Relaxed structures: amorphous Zn68Al26In6 oxide

A learned potential made each cell by melting and quenching, and DFT then relaxed it at 0 K.

A cell of the glass, with its volume free (Al11In3O52Zn31), relaxed in r2SCAN+rVV10:
97
Lattice="10.6936 0 0 0 10.6936 0 0 0 10.6936" pbc="T T T"
Al 0.196 0.787 0.133
Al 2.869 9.372 0.063
Zn 10.005 3.305 0.184
O 5.334 3.53 0.224
Zn 7.517 4.507 0.195
Zn 6.485 1.881 0.258
O 4.348 10.261 0.329
O 9.308 10.67 0.406
O 2.482 3.844 0.494
O 10.504 5.144 0.874
Zn 4.424 6.958 0.98
O 6.207 7.85 0.996
O 8.203 2.876 1.18
Al 3.995 3.83 1.348
O 2.854 8.092 1.27
O 0.22 1.98 1.393
Zn 7.935 7.214 1.671
Zn 5.593 9.654 1.694
O 6.485 0.714 1.819
Zn 8.529 0.895 1.889
O 7.734 5.26 2.017
Zn 1.674 2.897 2.191
O 4.368 5.382 2.167
O 9.615 7.631 2.426
O 3.735 2.608 2.565
In 10.629 5.786 2.819
Al 8.139 3.506 2.911
Zn 2.836 8.836 3.024
Zn 5.43 1.781 3.054
Zn 6.078 5.368 3.072
O 1.588 4.587 3.269
O 4.743 9.397 3.462
O 8.615 1.768 3.588
O 6.48 3.492 3.561
Zn 3.195 5.432 3.818
Zn 10.13 8.74 3.8
O 9.495 4.239 3.922
O 1.43 1.704 4.098
O 1.36 9.2 4.121
O 6.192 6.875 4.243
Zn 10.395 2.445 4.258
O 3.326 7.27 4.428
Zn 3.04 2.608 4.588
Al 4.922 8.019 4.587
O 10.618 6.54 4.84
O 4.762 1.623 4.957
O 9.728 10.025 5.127
Zn 0.956 0.13 5.18
O 4.089 4.318 5.2
Zn 1.614 7.579 5.336
Zn 8.459 0.837 5.415
Zn 5.839 3.393 5.401
Zn 5.253 10.614 5.361
Al 9.818 5.077 5.544
Zn 7.386 6.793 5.672
O 5.358 8.882 6.048
O 9.786 2.053 6.101
O 8.247 5.262 6.246
O 7.017 0.196 6.582
Zn 9.643 8.887 6.73
O 2.395 2.982 6.762
O 6.889 2.968 6.861
Al 3.426 4.434 6.851
O 0.159 4.583 6.87
O 7.946 8.101 6.864
O 0.74 8.082 6.983
O 1.626 0.473 7.052
O 2.853 6.06 7.155
Zn 3.321 1.412 7.362
Al 6.656 9.151 7.376
In 0.468 2.545 7.478
Zn 0.933 6.191 7.589
Al 6.429 1.529 7.709
Zn 7.833 4.335 7.92
O 4.88 0.741 8.054
O 4.51 3.876 8.063
Zn 3.84 7.217 8.332
In 1.244 9.596 8.368
O 5.559 8.099 8.467
O 9.873 9.886 8.462
Zn 8.784 0.753 9.024
O 7.213 9.848 9.028
O 2.989 8.787 9.09
O 7.274 1.901 9.221
O 6.609 5.323 9.341
O 10.533 1.871 9.394
Zn 5.218 9.963 9.377
O 9.102 4.523 9.468
Al 5.009 4.61 9.503
O 0.731 6.494 9.473
Zn 6.726 7.258 9.717
O 3.96 5.976 10.002
Zn 8.839 9.099 9.977
Al 9.889 5.977 10.129
O 8.656 7.239 10.334
Zn 1.994 5.468 10.438
O 1.431 10.334 10.502

A cell of the glass, with its volume free (Al13In3O56Zn32), relaxed in r2SCAN+rVV10:
104
Lattice="10.7387 0 0 0 10.7387 0 0 0 10.7387" pbc="T T T"
O 3.486 2.807 0.211
O 8.919 3.482 0.17
O 3.157 8.635 0.248
Zn 2.419 4.403 0.269
O 9.115 6.439 0.256
Zn 5.589 5.151 0.509
In 0.349 6.771 0.718
Al 0.367 0.4 0.888
Zn 6.827 10.679 0.926
Zn 10.72 3.274 0.968
O 4.963 0.409 1.179
Al 3.261 7.14 1.249
Zn 7.566 7.173 1.196
O 7.922 9.187 1.157
O 6.892 2.013 1.45
O 0.832 4.85 1.619
O 3.9 5.407 1.58
Al 7.942 3.403 1.66
Zn 3.754 9.806 1.712
O 0.935 1.793 1.773
O 7.062 4.881 1.947
O 10.624 9.941 2.008
O 1.738 7.321 2.253
O 4.329 8.005 2.413
Zn 5.289 1.573 2.758
Zn 8.919 9.228 2.84
O 9.103 2.952 2.89
O 3.644 2.718 2.979
O 2.582 0.012 3.141
Al 2.147 1.764 3.05
Al 3.831 4.467 3.125
O 6.977 7.295 3.074
O 10.055 7.683 3.331
Zn 0.985 5.761 3.379
In 1.004 9.052 3.485
Al 6.746 5.587 3.563
Al 5.592 8.276 3.58
Zn 8.208 1.515 3.817
O 5.421 10 3.859
O 5.305 4.721 4.001
Zn 10.336 3.357 4.338
O 2.697 5.226 4.273
O 8.341 10.348 4.258
O 6.343 1.898 4.362
O 1.364 2.464 4.457
Zn 9.127 6.76 4.639
Zn 3.61 10.09 4.727
O 10.564 5.219 4.835
O 7.774 5.364 4.935
Zn 3.333 6.941 4.941
O 2.365 8.581 5.022
O 5.191 7.479 5.071
O 0.225 10.137 5.278
Zn 6.157 0.193 5.389
Zn 5.715 3.399 5.378
O 9.521 1.746 5.513
Zn 0.826 1.212 5.749
Al 9.212 10.64 5.799
Zn 2.786 4.631 6.217
O 4.28 0.21 6.32
O 8.507 7.298 6.432
Zn 1.262 8.961 6.639
O 7.567 0.37 6.685
Al 7.731 5.565 6.742
Zn 10.643 5.622 6.72
O 4.237 3.456 6.763
O 6.983 3.816 6.832
Zn 8.21 2.372 6.895
Zn 5.031 7.413 6.939
O 3.356 6.451 6.989
Zn 3.399 1.763 7.152
O 9.715 9.868 7.429
O 1.376 4.668 7.535
O 0.314 7.401 7.507
O 1.426 1.444 7.577
Al 9.425 8.122 7.676
O 6.389 6.201 7.843
O 9.085 5.141 7.869
Zn 5.504 4.277 8.088
Zn 4.081 10.048 8.11
Zn 0.409 3.203 8.219
O 2.36 9.176 8.247
O 9.498 2.194 8.301
O 5.612 8.813 8.284
Zn 7.161 10.161 8.287
Zn 2.033 6.501 8.413
Zn 10.592 0.527 8.511
O 3.862 1.116 9.004
O 8.175 8.36 8.975
Al 6.583 7.509 9.072
O 6.937 0.681 9.742
Zn 8.844 5.036 9.721
Zn 8.5 1.829 9.927
O 6.007 3.874 9.867
Al 1.909 9.212 9.935
Al 2.455 1.741 9.99
O 1.117 2.937 10.005
O 0.325 8.501 10.224
O 9.826 0.406 10.395
In 5.326 1.965 10.418
O 2.22 6.247 10.355
O 1.735 0.178 10.487
Zn 9.28 9.185 10.516
O 6.138 6.907 10.619

A cell of the glass, with its volume free (Al12In2O52Zn31), relaxed in r2SCAN+rVV10:
97
Lattice="10.5196 0 0 0 10.5196 0 0 0 10.5196" pbc="T T T"
Zn 0.444 3.763 0.029
Zn 1.148 6.626 0.257
O 0.502 8.529 0.284
O 6.686 1.861 0.52
O 3.896 3.344 0.457
Zn 6.417 6.287 0.494
O 9.416 2.754 0.692
O 10.175 5.486 0.695
O 2.725 5.65 0.722
Zn 7.611 3.562 0.826
Zn 9.037 8.866 0.874
O 8.106 7.21 1.22
O 5.723 9.307 1.231
O 3.468 0.842 1.432
Zn 3.736 9.5 1.469
Zn 5.077 2.008 1.64
O 1.534 3.171 1.671
Al 3.006 4.18 1.825
O 5.282 6.089 1.936
Zn 1.154 8.778 2.146
Zn 3.497 6.74 2.245
O 8.295 10.092 2.186
O 0.533 0.071 2.312
Zn 10.302 3.274 2.45
Zn 1.939 1.384 2.515
Al 6.595 9.846 2.643
O 7.303 4.281 2.659
O 2.908 8.419 2.748
In 8.983 6.193 2.811
O 4.482 3.472 2.92
Al 5.633 4.803 3.038
Al 9.561 0.348 3.143
O 6.176 0.986 3.208
O 0.189 7.377 3.209
O 2.687 5.201 3.356
O 9.358 2.031 3.608
Zn 7.515 2.523 3.552
O 10.042 4.722 3.773
O 6.401 8.685 3.984
O 1.622 2.158 4.318
Zn 1.204 5.987 4.376
O 5.682 5.559 4.615
Zn 2.93 3.695 4.721
Zn 0.339 8.661 4.653
O 9.545 10.026 4.662
O 8.141 6.939 4.915
Al 6.321 7.161 4.911
Zn 5.563 1.396 4.955
Zn 8.038 9.032 5.162
O 1.734 9.936 5.3
In 10.144 3.495 5.437
O 7.233 2.568 5.513
Al 1.255 1.049 5.627
O 1.453 4.566 5.81
O 4.37 3.025 5.879
Zn 5.988 4.077 5.946
O 1.044 7.47 6.056
O 4.758 0.426 6.305
O 10.262 1.693 6.512
O 5.951 7.549 6.599
Zn 8.26 1.245 6.709
Zn 8.459 6.128 6.657
Al 2.001 8.93 6.689
O 7.608 9.948 6.75
O 2.246 1.469 6.99
Al 3.927 1.759 7.064
Zn 5.398 9.383 7.09
O 9.556 4.612 7.216
O 6.787 5.13 7.345
O 3.484 8.472 7.433
Zn 1.138 5.055 7.612
Zn 0.074 7.57 7.785
Al 5.795 6.436 7.979
O 0.853 9.361 8.005
Zn 0.889 2.021 8.226
O 8.808 7.303 8.326
Zn 7.998 3.911 8.365
O 7.872 2.017 8.496
O 4.177 5.934 8.475
Zn 7.926 9.157 8.463
O 4.315 2.009 8.727
O 1.548 6.653 8.772
Al 3.181 7.398 8.792
O 1.552 3.737 8.986
O 6.075 9.988 8.961
Zn 6.063 1.456 9.213
O 6.24 7.401 9.418
Zn 3.448 4.521 9.569
Al 0.465 9.908 9.624
O 1.203 0.954 9.82
O 9.163 10.05 9.768
O 7.451 4.909 10.003
Zn 8.889 6.261 10.008
Al 5.44 8.836 10.091
Zn 2.985 1.718 10.197
O 3.723 8.406 10.156
Zn 8.55 1.288 10.308

A cell of the glass, with its volume free (Al11In3O51Zn30), relaxed in r2SCAN+rVV10:
95
Lattice="10.5146 0 0 0 10.5146 0 0 0 10.5146" pbc="T T T"
O 6.603 10.091 0.039
Zn 3.818 5.542 0.078
Zn 0.724 2.955 0.173
Zn 0.362 10.254 0.484
Al 2.984 1.692 0.671
O 5.024 7.089 0.689
O 2.608 3.439 0.751
O 7.637 4.916 0.852
Zn 8.02 2.996 1.021
Zn 9.547 5.447 1.15
Zn 5.81 0.611 1.475
O 9.93 3.441 1.458
O 0.875 7.914 1.59
O 8.326 7.824 1.778
O 3.028 0.735 2.106
O 3.363 5.71 2.178
Zn 7.193 6.271 2.215
O 9.98 9.983 2.186
O 7.244 1.732 2.275
Al 3.172 4.004 2.341
Al 4.411 7.136 2.311
O 4.653 3.119 2.452
Al 9.902 8.095 2.589
O 10.12 6.184 2.892
Zn 1.689 6.77 3.033
O 3.219 8.211 2.965
O 5.202 10.037 3.005
Zn 8.458 0.41 3.07
Al 3.439 9.902 3.129
Zn 0.179 3.022 3.179
O 5.853 7.258 3.337
O 2.049 3.388 3.556
In 6.25 3.042 3.749
O 7.248 4.898 3.689
Zn 3.288 1.874 3.864
Zn 0.575 10.326 3.909
Al 6.073 8.915 4.049
O 9.931 1.368 4.15
O 10.478 8.476 4.297
O 7.645 9.622 4.293
Zn 9.086 5.484 4.385
O 2.439 0.045 4.468
O 2.124 6.202 4.817
O 10.031 3.887 4.867
O 4.798 2.102 5.02
Zn 6.533 6.106 5.107
O 7.486 2.372 5.291
Al 9.2 2.406 5.402
Zn 1.339 4.567 5.467
O 5.221 8.509 5.532
Zn 8.789 8.682 5.456
O 8.258 6.754 5.628
Zn 3.749 7.001 5.659
Zn 0.797 7.436 5.889
O 5.125 5.677 6.194
Zn 2.557 10.164 6.385
Zn 6.211 1.668 6.541
Zn 3.635 2.335 6.585
O 1.92 3.109 6.646
O 2.458 8.257 6.597
O 0.326 5.832 7.015
O 9.581 2.089 7.063
O 9.788 8.449 7.07
Zn 5.573 9.453 7.095
O 4.127 0.506 7.155
O 1.235 0.514 7.512
Al 0.755 2.17 7.58
O 5.16 3.1 7.596
Al 4.786 4.842 7.683
In 8.97 6.581 7.726
O 6.829 0.257 7.793
O 3.204 5.613 7.822
O 7.881 4.861 8.141
Zn 0.049 9.731 8.232
Zn 8.817 3.286 8.403
Zn 1.436 4.98 8.359
In 2.847 7.631 8.515
O 4.52 8.819 8.758
O 0.375 3.392 8.872
Zn 4.278 0.213 9.018
O 7.364 7.485 9.091
Al 7.637 0.389 9.366
Zn 5.711 2.864 9.486
O 5.216 4.811 9.472
O 1.27 8.753 9.512
O 7.621 2.184 9.707
Zn 6.999 5.647 9.706
O 9.212 10.097 9.688
O 2.084 6.194 10.027
O 9.838 6.623 10.061
Zn 5.875 8.352 10.081
O 1.494 1.15 10.422
O 4.557 1.483 10.386
Zn 8.556 8.297 10.43
Al 0.859 7.346 10.484

A cell of the glass, with its volume free (Al13In3O56Zn32), relaxed in r2SCAN+rVV10:
104
Lattice="10.6856 0 0 0 10.6856 0 0 0 10.6856" pbc="T T T"
O 8.848 8.207 0.126
O 5.405 10.661 0.179
Zn 6.469 4.399 0.456
O 4.564 3.592 0.641
O 2.673 5.916 0.604
Al 7.292 7.594 0.78
Zn 2.502 10.634 0.827
O 7.072 2.471 0.852
O 8.524 0.344 1.07
O 7.361 5.935 1.323
O 0.452 10.051 1.357
Zn 0.437 2.746 1.523
O 2.221 1.677 1.596
O 3.069 8.823 1.578
Zn 6.707 10.56 1.6
O 9.428 4.053 1.713
O 0.31 6.855 1.743
Al 1.734 5.829 2.065
O 6.592 8.643 2.079
Al 9.777 0.048 2.243
Zn 3.406 3.189 2.181
O 1.547 4.121 2.377
Zn 1.283 8.569 2.417
Zn 9.501 5.75 2.561
In 8.18 2.574 2.677
Zn 4.589 8.344 2.727
O 10.14 1.612 2.997
Zn 6.756 5.675 3.195
O 5.079 6.535 3.234
O 7.027 0.788 3.415
Zn 1.612 1.125 3.385
O 9.265 9.722 3.624
O 2.318 6.409 3.664
Zn 7.612 8.491 3.68
O 7.101 3.901 3.761
O 8.34 6.74 3.832
O 3.524 1.121 4.027
O 3.937 3.937 3.976
O 1.311 9.887 3.994
Zn 5.316 0.461 4.227
Al 3.89 5.711 4.164
Zn 0.924 4.016 4.292
O 10.154 5.044 4.453
O 4.556 9.32 4.518
O 1.675 2.467 4.924
Al 10.527 9.454 4.861
Zn 7.987 0.12 5.021
Al 3.581 2.573 5.144
Al 9.459 6.421 5.182
O 10.612 7.763 5.226
Zn 2.859 10.252 5.246
Zn 6.402 3.344 5.374
O 7.228 8.976 5.493
Zn 1.711 7.059 5.643
O 5.277 1.83 5.701
O 4.008 6.256 5.841
O 10.191 10.6 6.135
Zn 0.695 1.54 6.312
In 4.732 8.388 6.397
O 2.577 8.646 6.489
O 7.934 1.026 6.714
O 3.538 3.511 6.662
O 8.612 6.486 6.683
Al 7.668 7.954 6.855
O 2.372 0.681 6.959
O 7.106 4.063 6.966
O 1.622 5.614 6.955
Al 3.315 5.183 7.078
Zn 6.015 0.987 7.398
Zn 8.498 2.783 7.466
O 10.438 2.783 7.468
O 6.14 7.309 7.462
Al 9.154 10.654 7.695
O 8.616 8.977 7.871
O 5.296 9.956 7.88
Zn 3.25 2.083 8.071
Zn 0.592 4.489 8.073
Zn 8.132 5.382 8.217
In 1.825 9.614 8.202
Zn 5.755 3.952 8.375
O 4.181 5.396 8.606
O 0.023 0.031 8.737
O 5.106 2.179 8.725
Al 5.383 6.821 9.017
O 1.98 3.267 9.146
O 8.122 0.453 9.177
Zn 0.57 1.904 9.166
O 9.949 5.436 9.246
O 3.985 8.019 9.183
O 8.078 3.166 9.339
O 6.562 5.479 9.444
Zn 7.559 9.334 9.477
Al 4.659 9.679 9.535
O 1.009 8.262 9.692
O 3.044 10.519 9.656
O 6.241 8.08 10.119
Zn 3.194 4.447 10.152
Zn 10.28 9.612 10.347
Al 8.349 1.68 10.423
Zn 10.381 6.962 10.364
Zn 9.338 4.13 10.498
Zn 2.692 7.689 10.577
Zn 5.238 1.876 10.659
O 10.107 2.176 10.657

A cell of the glass, with its volume free (Al12In2O53Zn32), relaxed in r2SCAN+rVV10:
99
Lattice="10.6434 0 0 0 10.6434 0 0 0 10.6434" pbc="T T T"
In 7.087 10.368 0.048
O 0.283 7.185 0.159
O 7.118 4.155 0.328
O 0.624 1.759 0.549
Al 8.452 5.265 0.491
O 3.032 9.498 0.692
O 7.681 6.81 0.753
Al 1.86 8.078 0.846
Zn 9.454 1.458 1.014
O 4.713 3.183 1.002
O 4.839 5.807 1.068
Zn 1.736 0.31 1.18
O 8.907 10.179 1.284
Zn 5.921 7.491 1.356
Al 5.856 4.4 1.498
O 0.611 9.33 1.515
O 6.014 0.393 1.747
O 9.613 4.9 1.783
Zn 10.432 6.602 1.959
Zn 4.356 10.096 2.096
O 1.962 7.048 2.339
Zn 3.731 2.501 2.425
Zn 3.493 5.943 2.45
O 2.906 0.808 2.651
Al 9.843 9.547 2.726
O 5.013 8.347 2.825
O 9.032 1.975 2.914
O 6.792 4.416 2.964
Zn 7.244 0.644 3.105
Zn 8.704 3.874 3.118
O 2.949 4.256 3.273
O 10.059 7.842 3.407
O 8.335 9.833 3.83
Zn 1.245 4.183 4.019
O 4.813 5.801 4.015
O 0.206 10.567 3.954
Zn 1.299 7.412 4.121
Al 10.059 1.504 4.249
Al 5.292 7.471 4.275
Zn 2.457 1.127 4.534
O 4.151 2.491 4.493
Al 6.834 5.213 4.531
O 0.84 2.476 4.677
O 6.991 7.003 4.665
Zn 8.595 8.084 4.736
Al 4.196 4.261 4.78
O 6.757 1.339 4.889
O 8.499 4.561 4.999
O 0.767 5.723 5.014
O 4.012 10.545 5.151
Al 5.075 1.29 5.356
O 1.93 8.625 5.487
Al 0.609 9.807 5.551
O 5.905 4.253 5.685
Zn 8.05 10.578 5.739
O 9.237 1.574 5.828
O 4.706 7.902 5.844
Zn 7.518 2.867 6.029
Zn 9.756 5.823 5.952
Al 3.542 9.163 6.12
O 9.727 9.171 6.058
O 3.423 4.65 6.324
O 1.425 0.465 6.408
Zn 0.31 2.033 6.73
Zn 1.913 5.505 6.742
Zn 6.517 7.671 6.802
O 6.962 9.534 6.931
O 5.161 1.619 7.042
O 8.589 6.879 6.991
Zn 5.128 4.878 7.418
O 0.649 6.201 7.832
Zn 9.254 8.669 7.818
O 7.579 3.43 7.915
O 3.616 9.515 7.874
Zn 5.637 10.52 7.851
Zn 7.983 5.354 8.076
O 6.232 6.35 8.209
Zn 1.892 10.536 8.311
Zn 3.965 2.106 8.378
O 0.258 2.817 8.416
Zn 1.43 7.696 8.737
O 0.453 9.333 8.783
Zn 9.124 2.93 9.018
O 4.699 3.834 8.966
O 2.492 1.44 9.243
O 5.612 0.762 9.539
O 8.348 8.952 9.459
O 9.243 4.963 9.59
Zn 7.075 7.457 9.608
In 6.361 2.69 9.701
Zn 0.489 5.472 9.716
Zn 4.001 8.801 9.732
Al 1.329 2.603 9.829
O 2.771 7.275 10.046
O 8.219 1.652 10.18
O 1.871 4.229 10.208
Zn 3.7 4.738 10.409
O 5.771 8.667 10.423
Zn 9.987 9.042 10.533
